Relaxed structures from a DFT study of interstitial Ag at the intrinsic stacking fault on (111) in Si (Fd-3m)

They can include metastable forms, forms that only their symmetry keeps from distorting, and reference structures, such as a clean host or a free molecule. Many lattices were held, and may come from another functional. Learned potentials proposed many of the starting structures, and made any amorphous part.

A periodic cell with the fault and a point defect at one site (1 Ag and 192 Si atoms, charge +1), relaxed in r2SCAN:
193
Lattice="11.54 -6.6626 0 0 13.3252 0 0 0 25.1684" pbc="T T T"
Ag 1.929 1.114 1.54
Si 9.604 -3.319 2.324
Si 7.721 0.006 2.327
Si 11.531 0.021 2.327
Si 5.79 3.343 2.324
Si 9.612 3.314 2.327
Si 3.865 6.684 2.327
Si 7.675 6.668 2.327
Si 1.928 9.978 2.324
Si 5.784 9.976 2.327
Si 3.963 -0.063 2.379
Si 1.927 3.464 2.38
Si 11.433 6.601 2.378
Si 7.701 -4.447 3.127
Si 9.63 -1.106 3.128
Si 7.694 2.216 3.128
Si 5.766 5.556 3.128
Si -0.001 8.894 3.127
Si 3.857 8.894 3.128
Si 11.507 -4.416 3.155
Si 5.862 -1.157 3.16
Si 3.888 2.245 3.154
Si 9.535 5.505 3.16
Si 1.928 5.656 3.16
Si 1.928 12.174 3.155
Si 7.697 -4.44 5.482
Si 1.928 -1.11 5.503
Si 5.784 -1.113 5.507
Si 9.621 -1.106 5.482
Si 0.003 2.224 5.503
Si 3.852 2.224 5.503
Si 7.699 2.223 5.483
Si 9.611 5.549 5.507
Si 1.928 5.566 5.507
Si 5.774 5.556 5.482
Si 0.003 8.886 5.482
Si 3.852 8.886 5.482
Si 9.615 -5.55 6.272
Si 3.854 -2.223 6.273
Si 7.708 -2.224 6.277
Si 1.928 1.113 6.272
Si 5.78 1.113 6.273
Si 9.621 1.113 6.267
Si 0.002 4.45 6.273
Si 3.854 4.449 6.273
Si 7.688 4.439 6.277
Si 1.928 7.788 6.277
Si 5.775 7.776 6.267
Si 0.001 11.103 6.272
Si 9.619 -5.551 8.624
Si 3.852 -2.219 8.624
Si 7.701 -2.221 8.627
Si 1.927 1.113 8.625
Si 5.775 1.112 8.624
Si 9.62 1.113 8.619
Si 0.004 4.446 8.624
Si 3.851 4.446 8.624
Si 7.693 4.442 8.627
Si 1.927 7.78 8.627
Si 5.774 7.775 8.619
Si 0.002 11.106 8.624
Si 5.776 -3.33 9.408
Si 9.623 -3.33 9.411
Si 0.003 0.002 9.407
Si 3.852 0.002 9.407
Si 7.699 0.002 9.408
Si 1.927 3.335 9.407
Si 5.772 3.333 9.411
Si 9.619 3.332 9.408
Si 0.004 6.667 9.408
Si 3.851 6.667 9.408
Si 7.695 6.664 9.408
Si 1.928 9.999 9.411
Si 5.774 -3.329 11.777
Si 9.622 -3.329 11.78
Si 0.004 0.003 11.777
Si 3.851 0.003 11.778
Si 7.698 0.003 11.777
Si 1.928 3.334 11.778
Si 5.774 3.334 11.78
Si 9.621 3.333 11.777
Si 0.004 6.666 11.777
Si 3.851 6.666 11.777
Si 7.697 6.665 11.777
Si 1.928 9.998 11.78
Si 9.62 -5.551 12.566
Si 3.851 -2.218 12.566
Si 7.697 -2.218 12.565
Si 1.927 1.113 12.566
Si 5.774 1.112 12.566
Si 9.621 1.113 12.567
Si 0.004 4.445 12.566
Si 3.85 4.445 12.566
Si 7.698 4.444 12.565
Si 1.927 7.775 12.565
Si 5.774 7.776 12.567
Si 0.003 11.107 12.566
Si 9.621 -5.549 14.935
Si 3.852 -2.218 14.936
Si 7.696 -2.217 14.934
Si 1.928 1.113 14.937
Si 5.775 1.113 14.936
Si 9.622 1.113 14.937
Si 0.004 4.445 14.936
Si 3.852 4.445 14.936
Si 7.7 4.446 14.934
Si 1.928 7.774 14.934
Si 5.775 7.776 14.937
Si 0.004 11.107 14.935
Si 5.775 -3.328 15.721
Si 9.619 -3.327 15.716
Si 0.004 0.003 15.72
Si 3.852 0.003 15.72
Si 7.698 0.003 15.721
Si 1.928 3.335 15.72
Si 5.777 3.336 15.717
Si 9.622 3.334 15.721
Si 0.005 6.665 15.721
Si 3.852 6.666 15.721
Si 7.698 6.666 15.721
Si 1.928 9.995 15.716
Si 5.774 -3.328 18.073
Si 9.616 -3.325 18.067
Si 0.002 0.002 18.072
Si 3.853 0.002 18.072
Si 7.698 0.004 18.073
Si 1.928 3.337 18.072
Si 5.78 3.338 18.067
Si 9.622 3.334 18.073
Si 0.004 6.665 18.073
Si 3.852 6.665 18.073
Si 7.698 6.666 18.073
Si 1.928 9.991 18.067
Si 1.928 -1.114 18.841
Si -0.001 2.227 18.841
Si 3.857 2.227 18.841
Si 7.697 -4.438 18.854
Si 5.776 -1.108 18.855
Si 9.621 -1.106 18.854
Si 7.699 2.224 18.854
Si 1.928 5.556 18.855
Si 5.776 5.556 18.854
Si 9.62 5.555 18.855
Si 0.005 8.885 18.854
Si 3.852 8.885 18.854
Si 7.695 -4.437 21.208
Si 11.525 -4.427 21.192
Si 5.777 -1.109 21.21
Si 9.619 -1.105 21.208
Si 3.871 2.236 21.192
Si 7.701 2.226 21.208
Si 1.928 5.558 21.21
Si 5.777 5.557 21.208
Si 9.619 5.554 21.209
Si 0.005 8.883 21.207
Si 3.852 8.883 21.208
Si 1.928 12.195 21.192
Si 1.928 1.114 21.887
Si 9.616 -5.55 21.99
Si 3.856 -2.222 21.99
Si 7.699 -2.218 21.995
Si 5.781 1.112 21.991
Si 9.622 1.114 21.995
Si 7.697 4.445 21.995
Si 0.003 4.451 21.99
Si 3.853 4.451 21.991
Si 1.928 7.778 21.995
Si 5.775 7.776 21.995
Si 0.001 11.103 21.99
Si 1.928 1.114 24.215
Si 9.602 -5.539 24.345
Si 7.696 -2.217 24.349
Si 11.526 -2.205 24.345
Si 5.794 1.124 24.345
Si 9.621 1.114 24.35
Si 7.7 4.446 24.349
Si 3.87 4.457 24.345
Si 1.928 7.774 24.349
Si 0.004 11.085 24.345
Si 3.853 11.085 24.345
Si 5.775 7.776 24.35
Si 5.781 -3.332 25.14
Si 9.617 -3.325 25.14
Si 3.892 -0.02 25.111
Si 7.705 0 25.14
Si 5.779 3.337 25.14
Si 9.616 3.331 25.14
Si 1.928 3.381 25.111
Si 11.504 6.643 25.11
Si 0.004 6.673 25.14
Si 3.852 6.673 25.14
Si 7.692 6.663 25.14
Si 1.928 9.992 25.14

A periodic cell with the fault and a point defect at one site (1 Ag and 192 Si atoms, charge +1), relaxed in r2SCAN:
193
Lattice="11.54 -6.6626 0 0 13.3252 0 0 0 25.1684" pbc="T T T"
Si 9.613 -3.331 2.322
Si 3.847 -0.025 2.305
Si 7.695 -0.002 2.324
Si 11.537 0.001 2.322
Si 1.902 3.342 2.305
Si 5.79 3.342 2.305
Si 9.62 3.332 2.322
Si 3.847 6.664 2.324
Si 7.696 6.663 2.322
Si 11.538 6.66 2.324
Si 1.923 9.989 2.322
Si 5.77 9.989 2.322
Si 3.847 2.22 2.996
Si 7.694 -4.443 3.109
Si 11.534 -4.444 3.105
Si 5.774 -1.116 3.105
Si 9.618 -1.112 3.109
Si 7.7 2.219 3.105
Si 1.922 5.557 3.105
Si 5.772 5.557 3.105
Si 9.616 5.551 3.109
Si 0 8.882 3.109
Si 3.847 8.883 3.109
Si 1.919 12.209 3.105
Si 3.845 2.22 5.322
Si 7.692 -4.442 5.465
Si 11.518 -4.431 5.459
Si 5.769 -1.134 5.46
Si 9.613 -1.109 5.464
Si 7.712 2.231 5.46
Si 11.539 2.22 5.465
Si 1.902 5.564 5.459
Si 5.787 5.564 5.459
Si 9.617 5.553 5.464
Si 3.845 8.88 5.464
Si 1.921 12.191 5.46
Si 1.88 1.086 6.223
Si 5.808 1.087 6.222
Si 3.845 4.487 6.222
Si 7.698 -2.225 6.254
Si 11.533 -2.218 6.255
Si 9.622 1.107 6.255
Si 7.697 4.444 6.256
Si 11.533 4.437 6.254
Si 1.922 7.779 6.254
Si 5.77 7.78 6.255
Si 9.608 7.769 6.254
Si 3.845 11.098 6.256
Ag 3.842 2.219 7.807
Si 7.699 -2.241 8.608
Si 11.52 -2.211 8.607
Si 9.636 1.114 8.609
Si 11.529 4.421 8.608
Si 7.708 4.452 8.607
Si 1.907 7.79 8.608
Si 5.781 7.791 8.608
Si 9.591 7.776 8.608
Si 3.844 11.084 8.607
Si 1.808 1.045 8.659
Si 5.877 1.046 8.658
Si 3.844 4.568 8.658
Si 5.773 -3.325 9.414
Si 9.616 -3.339 9.413
Si 3.843 -0.044 9.44
Si 7.776 -0.049 9.444
Si 9.611 3.324 9.414
Si 1.882 3.352 9.44
Si 5.806 3.353 9.439
Si 11.45 6.613 9.445
Si 0.006 6.665 9.414
Si 7.683 6.665 9.414
Si 3.844 6.76 9.444
Si 1.915 10 9.413
Si 5.77 -3.328 11.785
Si 9.616 -3.332 11.785
Si 3.845 0.001 11.804
Si 7.703 -0.005 11.808
Si 1.921 3.332 11.804
Si 5.768 3.332 11.804
Si 9.613 3.33 11.785
Si 0.001 6.664 11.785
Si 3.845 6.676 11.807
Si 7.689 6.664 11.785
Si 11.526 6.657 11.808
Si 1.92 9.997 11.785
Si 7.693 -2.227 12.584
Si 11.534 -2.217 12.58
Si 1.917 1.109 12.58
Si 5.772 1.109 12.58
Si 9.622 1.113 12.584
Si 3.844 4.447 12.58
Si 7.695 4.445 12.58
Si 11.536 4.435 12.584
Si 1.916 7.78 12.584
Si 5.773 7.78 12.584
Si 9.607 7.776 12.584
Si 3.845 11.101 12.58
Si 9.614 -5.55 14.953
Si 3.846 -2.222 14.951
Si 7.693 -2.222 14.953
Si 11.538 -2.219 14.951
Si 1.921 1.11 14.951
Si 5.771 1.111 14.951
Si 9.618 1.113 14.954
Si 3.846 4.445 14.951
Si 7.694 4.444 14.951
Si 1.921 7.776 14.953
Si 5.771 7.776 14.953
Si -0.001 11.103 14.953
Si 11.538 -6.662 15.735
Si 5.77 -3.33 15.738
Si 9.616 -3.33 15.738
Si 3.846 0 15.733
Si 7.694 0 15.735
Si 1.922 3.333 15.733
Si 5.77 3.333 15.733
Si 9.616 3.333 15.738
Si 0 6.664 15.738
Si 3.846 6.666 15.735
Si 7.693 6.664 15.738
Si 1.923 9.995 15.738
Si 5.771 -3.331 18.09
Si 9.617 -3.331 18.089
Si 0.001 0 18.087
Si 3.847 0 18.086
Si 7.694 0 18.087
Si 1.924 3.332 18.086
Si 5.771 3.332 18.086
Si 9.617 3.332 18.089
Si 0.001 6.663 18.089
Si 3.847 6.663 18.086
Si 7.694 6.663 18.089
Si 1.924 9.994 18.089
Si 7.694 -4.441 18.869
Si 1.924 -1.11 18.867
Si 5.771 -1.11 18.867
Si 9.617 -1.109 18.868
Si 0.001 2.221 18.867
Si 3.847 2.221 18.867
Si 7.694 2.221 18.867
Si 1.924 5.553 18.867
Si 5.771 5.553 18.867
Si 9.618 5.553 18.867
Si 0.001 8.884 18.869
Si 3.847 8.883 18.868
Si 7.695 -4.442 21.222
Si 1.925 -1.111 21.22
Si 5.772 -1.111 21.22
Si 9.616 -1.11 21.22
Si 0.002 2.22 21.22
Si 3.848 2.22 21.221
Si 7.695 2.22 21.22
Si 1.925 5.552 21.22
Si 5.772 5.552 21.22
Si 9.621 5.553 21.22
Si 0.002 8.883 21.222
Si 3.848 8.88 21.22
Si 9.619 -5.552 22.002
Si 7.694 -2.221 22.002
Si 1.925 1.11 22.001
Si 5.772 1.11 22.001
Si 9.618 1.11 22.002
Si -0.001 4.443 21.997
Si 3.849 4.442 22.001
Si 7.698 4.443 21.997
Si 1.925 7.772 22.002
Si 5.772 7.772 22.002
Si 0.003 11.104 22.002
Si 3.848 11.101 21.998
Si 11.535 -2.219 24.349
Si 7.701 4.444 24.349
Si 3.848 11.096 24.349
Si 9.619 -5.552 24.356
Si 7.694 -2.222 24.356
Si 1.923 1.108 24.354
Si 5.773 1.108 24.354
Si 9.618 1.11 24.356
Si 3.848 4.443 24.354
Si 1.924 7.771 24.356
Si 5.772 7.771 24.356
Si 0.003 11.103 24.356
Si 9.617 -3.332 25.137
Si 0.001 -0.002 25.138
Si 3.848 -0.008 25.123
Si 7.696 -0.002 25.138
Si 1.919 3.334 25.123
Si 5.778 3.334 25.123
Si 9.62 3.331 25.137
Si 0 6.663 25.137
Si 3.849 6.662 25.138
Si 7.696 6.662 25.137
Si 1.925 9.991 25.137
Si 5.772 9.991 25.137

A periodic cell with the fault and a point defect at one site (1 Ag and 192 Si atoms, charge +1), relaxed in r2SCAN:
193
Lattice="11.54 -6.6626 0 0 13.3252 0 0 0 25.1684" pbc="T T T"
Si 9.615 -3.331 2.319
Si 0.002 0.001 2.317
Si 3.846 -0.001 2.319
Si 7.691 0.001 2.317
Si 11.538 0.001 2.319
Si 1.922 3.332 2.319
Si 5.771 3.332 2.319
Si 9.618 3.332 2.319
Si 3.846 6.66 2.317
Si 7.694 6.663 2.319
Si 1.923 9.992 2.319
Si 5.77 9.992 2.319
Si 7.693 -4.442 3.103
Si 11.539 -4.441 3.099
Si 5.77 -1.112 3.099
Si 9.614 -1.109 3.098
Si 3.847 2.221 3.097
Si 7.695 2.222 3.099
Si 1.922 5.553 3.099
Si 5.771 5.553 3.099
Si 9.619 5.554 3.098
Si 0 8.884 3.103
Si 3.847 8.88 3.098
Si 1.923 12.213 3.099
Si 7.693 -4.442 5.457
Si 11.534 -4.441 5.453
Si 5.771 -1.116 5.453
Si 9.608 -1.106 5.451
Si 3.847 2.22 5.451
Si 7.698 2.221 5.453
Si 1.919 5.556 5.453
Si 5.772 5.556 5.453
Si 9.623 5.556 5.451
Si -0.001 8.883 5.457
Si 3.846 8.874 5.451
Si 1.921 12.21 5.453
Si 9.615 -5.551 6.241
Si 7.693 -2.223 6.242
Si 11.532 -2.217 6.224
Si 1.922 1.11 6.223
Si 5.772 1.109 6.223
Si 9.617 1.111 6.242
Si 3.846 4.443 6.223
Si 7.7 4.446 6.225
Si 1.921 7.773 6.242
Si 5.771 7.773 6.241
Si 0 11.103 6.241
Si 3.846 11.096 6.225
Si 9.62 -5.547 8.595
Si 7.685 -2.221 8.595
Si 11.479 -2.188 8.573
Si 1.903 1.099 8.575
Si 5.79 1.098 8.574
Si 9.612 1.116 8.595
Si 3.845 4.464 8.575
Si 7.749 4.474 8.574
Si 1.919 7.766 8.595
Si 5.772 7.766 8.595
Si 3.845 11.037 8.573
Si 0.006 11.105 8.595
Si 9.599 -3.333 9.394
Si 3.847 -0.078 9.351
Si 7.7 -0.004 9.394
Si 11.532 0.014 9.394
Si 9.631 3.331 9.394
Si 1.854 3.371 9.351
Si 5.835 3.369 9.351
Si 3.846 6.67 9.394
Si 7.7 6.676 9.394
Si 11.533 6.659 9.394
Si 1.914 9.98 9.394
Si 5.777 9.98 9.394
Ag 3.844 2.222 10.578
Si 9.6 -3.332 11.765
Si 3.846 -0.077 11.806
Si 7.7 -0.004 11.766
Si 11.532 0.014 11.765
Si 9.632 3.331 11.765
Si 1.854 3.371 11.806
Si 5.836 3.37 11.806
Si 3.846 6.671 11.765
Si 7.7 6.677 11.765
Si 11.532 6.659 11.765
Si 1.914 9.981 11.765
Si 5.777 9.981 11.765
Si 9.619 -5.547 12.568
Si 7.685 -2.221 12.568
Si 11.48 -2.187 12.589
Si 1.903 1.099 12.587
Si 5.789 1.099 12.587
Si 9.612 1.116 12.569
Si 3.845 4.465 12.587
Si 7.75 4.475 12.589
Si 1.919 7.767 12.569
Si 5.772 7.767 12.568
Si 3.845 11.038 12.589
Si 0.006 11.105 12.568
Si 9.617 -5.551 14.94
Si 7.691 -2.221 14.94
Si 9.616 1.112 14.94
Si 1.922 7.772 14.94
Si 5.771 7.772 14.94
Si 0.002 11.104 14.94
Si 11.531 -2.216 14.956
Si 1.921 1.11 14.957
Si 5.771 1.11 14.958
Si 3.846 4.444 14.958
Si 7.701 4.446 14.956
Si 3.846 11.095 14.956
Si 9.61 -3.333 15.733
Si 3.846 -0.004 15.731
Si 7.697 -0.002 15.732
Si 11.538 0.006 15.734
Si 1.919 3.334 15.731
Si 5.773 3.334 15.731
Si 9.622 3.33 15.733
Si 3.846 6.668 15.732
Si 7.695 6.668 15.733
Si 11.536 6.66 15.732
Si 1.919 9.99 15.733
Si 5.773 9.99 15.733
Si 11.539 -6.663 18.085
Si 5.771 -3.333 18.085
Si 9.614 -3.332 18.085
Si 3.846 -0.002 18.084
Si 7.694 -0.001 18.085
Si 1.921 3.332 18.084
Si 5.771 3.332 18.084
Si 9.618 3.331 18.085
Si -0.001 6.664 18.086
Si 3.846 6.664 18.085
Si 7.694 6.664 18.085
Si 1.922 9.993 18.085
Si 7.693 -4.442 18.868
Si 11.538 -4.442 18.864
Si 1.922 -1.111 18.864
Si 5.77 -1.111 18.864
Si 9.617 -1.111 18.866
Si 3.846 2.221 18.861
Si 7.694 2.221 18.864
Si 1.923 5.553 18.864
Si 5.77 5.554 18.864
Si 9.616 5.552 18.865
Si 0 8.884 18.868
Si 3.846 8.884 18.866
Si 7.693 -4.442 21.221
Si 1.923 -1.11 21.218
Si 5.769 -1.11 21.218
Si 9.616 -1.11 21.219
Si 0 2.221 21.218
Si 3.846 2.221 21.215
Si 7.693 2.221 21.218
Si 1.923 5.552 21.218
Si 5.77 5.552 21.218
Si 9.617 5.552 21.219
Si 0 8.883 21.221
Si 3.846 8.883 21.219
Si 9.617 -5.552 22
Si 3.846 -2.221 21.999
Si 7.693 -2.221 22
Si 1.924 1.111 21.998
Si 5.769 1.111 21.998
Si 9.616 1.111 22
Si 0 4.442 22
Si 3.847 4.441 21.998
Si 7.693 4.442 21.999
Si 1.923 7.773 22
Si 5.77 7.773 22
Si 0 11.105 22
Si 9.617 -5.552 24.353
Si 3.847 -2.221 24.353
Si 7.693 -2.221 24.353
Si 1.924 1.111 24.352
Si 5.769 1.111 24.352
Si 9.616 1.111 24.353
Si 0 4.442 24.353
Si 3.846 4.441 24.352
Si 7.694 4.442 24.353
Si 1.923 7.772 24.353
Si 5.77 7.772 24.353
Si 0.001 11.105 24.353
Si 5.77 -3.332 25.134
Si 9.616 -3.331 25.134
Si 0.001 0.001 25.132
Si 3.847 0 25.133
Si 7.692 0.001 25.133
Si 1.923 3.331 25.134
Si 5.77 3.331 25.133
Si 9.617 3.332 25.134
Si -0.001 6.663 25.134
Si 3.847 6.661 25.132
Si 7.694 6.663 25.133
Si 1.923 9.993 25.134

A periodic cell with the fault and a point defect at one site (1 Ag and 192 Si atoms, charge +1), relaxed in r2SCAN:
193
Lattice="11.54 -6.6626 0 0 13.3252 0 0 0 25.1684" pbc="T T T"
Si 5.775 -3.334 2.326
Si 9.616 -3.334 2.32
Si 3.854 -0.008 2.32
Si 7.688 0.003 2.315
Si 1.928 3.328 2.322
Si 5.78 3.329 2.32
Si 9.621 3.328 2.326
Si 0.002 6.664 2.32
Si 3.854 6.664 2.32
Si 7.708 6.666 2.315
Si 1.928 9.979 2.315
Si 0.002 13.318 2.32
Si 7.697 -4.444 3.111
Si 5.775 -1.114 3.111
Si 9.612 -1.107 3.086
Si 0.003 2.217 3.092
Si 3.853 2.217 3.091
Si 7.699 2.219 3.111
Si 9.622 5.548 3.111
Si 1.928 5.551 3.091
Si 5.785 5.555 3.086
Si 0.004 8.881 3.111
Si 3.853 8.881 3.111
Si 1.928 12.201 3.086
Si 11.507 -4.466 5.441
Si 9.534 -1.062 5.433
Si 3.891 2.196 5.44
Si 1.929 5.595 5.44
Si 5.863 5.601 5.433
Si 1.928 12.112 5.433
Si 7.702 -4.436 5.466
Si 5.766 -1.114 5.466
Si 7.696 2.227 5.466
Si 9.631 5.549 5.466
Si 0 8.874 5.466
Si 3.858 8.874 5.466
Si 11.431 -2.157 6.216
Si 1.929 0.978 6.216
Si 3.967 4.505 6.215
Si 7.676 -2.226 6.266
Si 5.793 1.098 6.269
Si 9.613 1.129 6.266
Si 7.722 4.437 6.266
Si 11.532 4.421 6.266
Si 1.929 7.79 6.269
Si 5.785 7.792 6.266
Si 9.605 7.761 6.269
Si 3.865 11.084 6.266
Ag 1.929 3.332 7.042
Si 7.692 -2.22 8.619
Si 11.505 -2.2 8.649
Si 1.929 1.061 8.649
Si 5.78 1.105 8.62
Si 9.616 1.112 8.619
Si 7.706 4.442 8.619
Si 3.893 4.462 8.649
Si 1.929 7.775 8.62
Si 5.782 7.774 8.62
Si 9.618 7.768 8.62
Si 0.006 11.094 8.619
Si 3.853 11.094 8.619
Si 5.776 -3.334 9.413
Si 9.602 -3.343 9.42
Si 3.871 -0.016 9.419
Si 7.701 -0.003 9.415
Si 5.796 3.319 9.42
Si 9.623 3.329 9.412
Si 11.528 6.647 9.42
Si 0.004 6.682 9.42
Si 3.855 6.682 9.419
Si 7.698 6.659 9.415
Si 1.929 9.992 9.415
Si 1.929 3.328 9.545
Si 5.776 -3.334 11.784
Si 9.616 -3.338 11.79
Si 3.859 -0.006 11.79
Si 7.701 -0.004 11.786
Si 5.782 3.324 11.79
Si 9.622 3.329 11.784
Si 0.006 6.667 11.79
Si 3.852 6.667 11.79
Si 7.697 6.659 11.786
Si 1.929 9.993 11.786
Si -0.001 13.319 11.79
Si 1.929 3.329 11.891
Si 7.696 -2.223 12.578
Si 11.526 -2.213 12.592
Si 1.929 1.085 12.592
Si 5.779 1.105 12.582
Si 9.62 1.11 12.578
Si 3.871 4.45 12.592
Si 7.701 4.439 12.578
Si 1.929 7.774 12.582
Si 5.777 7.772 12.579
Si 9.618 7.768 12.582
Si 0.004 11.099 12.578
Si 3.853 11.099 12.578
Si 7.697 -2.223 14.949
Si 9.62 1.108 14.949
Si 7.699 4.439 14.949
Si 5.776 7.771 14.949
Si 0.004 11.1 14.949
Si 3.852 11.1 14.949
Si 9.621 -5.556 14.952
Si 1.928 1.101 14.961
Si 5.775 1.107 14.952
Si -0.001 4.442 14.961
Si 3.857 4.442 14.961
Si 1.928 7.771 14.952
Si 5.775 -3.334 15.736
Si 9.617 -3.335 15.739
Si 3.854 -0.006 15.739
Si 7.699 -0.003 15.736
Si 1.928 3.328 15.734
Si 5.779 3.327 15.739
Si 9.621 3.328 15.735
Si 0.004 6.664 15.739
Si 3.853 6.664 15.739
Si 7.698 6.659 15.736
Si 1.928 9.991 15.736
Si 0.002 13.319 15.739
Si 9.619 -3.335 18.09
Si 3.851 -0.004 18.09
Si 7.697 -0.003 18.088
Si 1.927 3.328 18.086
Si 5.775 3.328 18.09
Si 9.62 3.328 18.087
Si 0.003 6.661 18.09
Si 3.851 6.661 18.09
Si 7.696 6.659 18.088
Si 1.927 9.991 18.088
Si 5.773 9.991 18.088
Si 0.002 13.321 18.09
Si 5.774 -1.114 18.869
Si 9.62 -1.114 18.869
Si 0.004 2.218 18.867
Si 3.85 2.218 18.867
Si 7.698 2.217 18.869
Si 1.927 5.549 18.867
Si 5.774 5.549 18.87
Si 9.619 5.548 18.869
Si 0.003 8.881 18.869
Si 3.85 8.881 18.869
Si 7.696 8.88 18.869
Si 1.927 12.211 18.869
Si 5.773 -1.114 21.222
Si 9.619 -1.114 21.223
Si 0.004 2.218 21.22
Si 3.849 2.218 21.22
Si 7.697 2.218 21.222
Si 1.926 5.548 21.221
Si 5.773 5.549 21.223
Si 9.62 5.549 21.222
Si 0.003 8.88 21.222
Si 3.85 8.88 21.222
Si 7.696 8.88 21.222
Si 1.926 12.211 21.223
Si 9.621 -5.555 22
Si 7.696 -2.224 22.003
Si 1.927 1.107 22.003
Si 5.772 1.108 22
Si 9.62 1.108 22.003
Si 0.003 4.438 22.003
Si 3.85 4.438 22.003
Si 7.697 4.438 22.003
Si 1.927 7.768 22
Si 5.773 7.77 22.003
Si 0.003 11.101 22.003
Si 3.85 11.101 22.003
Si 9.623 -5.554 24.352
Si 7.695 -2.223 24.356
Si 1.927 1.107 24.356
Si 5.771 1.109 24.352
Si 9.619 1.109 24.356
Si 0.003 4.439 24.356
Si 3.851 4.439 24.357
Si 7.699 4.439 24.356
Si 1.927 7.767 24.352
Si 5.775 7.771 24.356
Si 0.003 11.099 24.356
Si 3.85 11.099 24.356
Si 5.774 -3.334 25.14
Si 9.619 -3.333 25.135
Si 3.85 -0.004 25.135
Si 7.693 -0.001 25.132
Si 1.927 3.328 25.136
Si 5.775 3.329 25.135
Si 9.62 3.328 25.14
Si 0.002 6.66 25.135
Si 3.852 6.661 25.135
Si 7.701 6.662 25.132
Si 1.927 9.986 25.132
Si 0.004 13.321 25.135
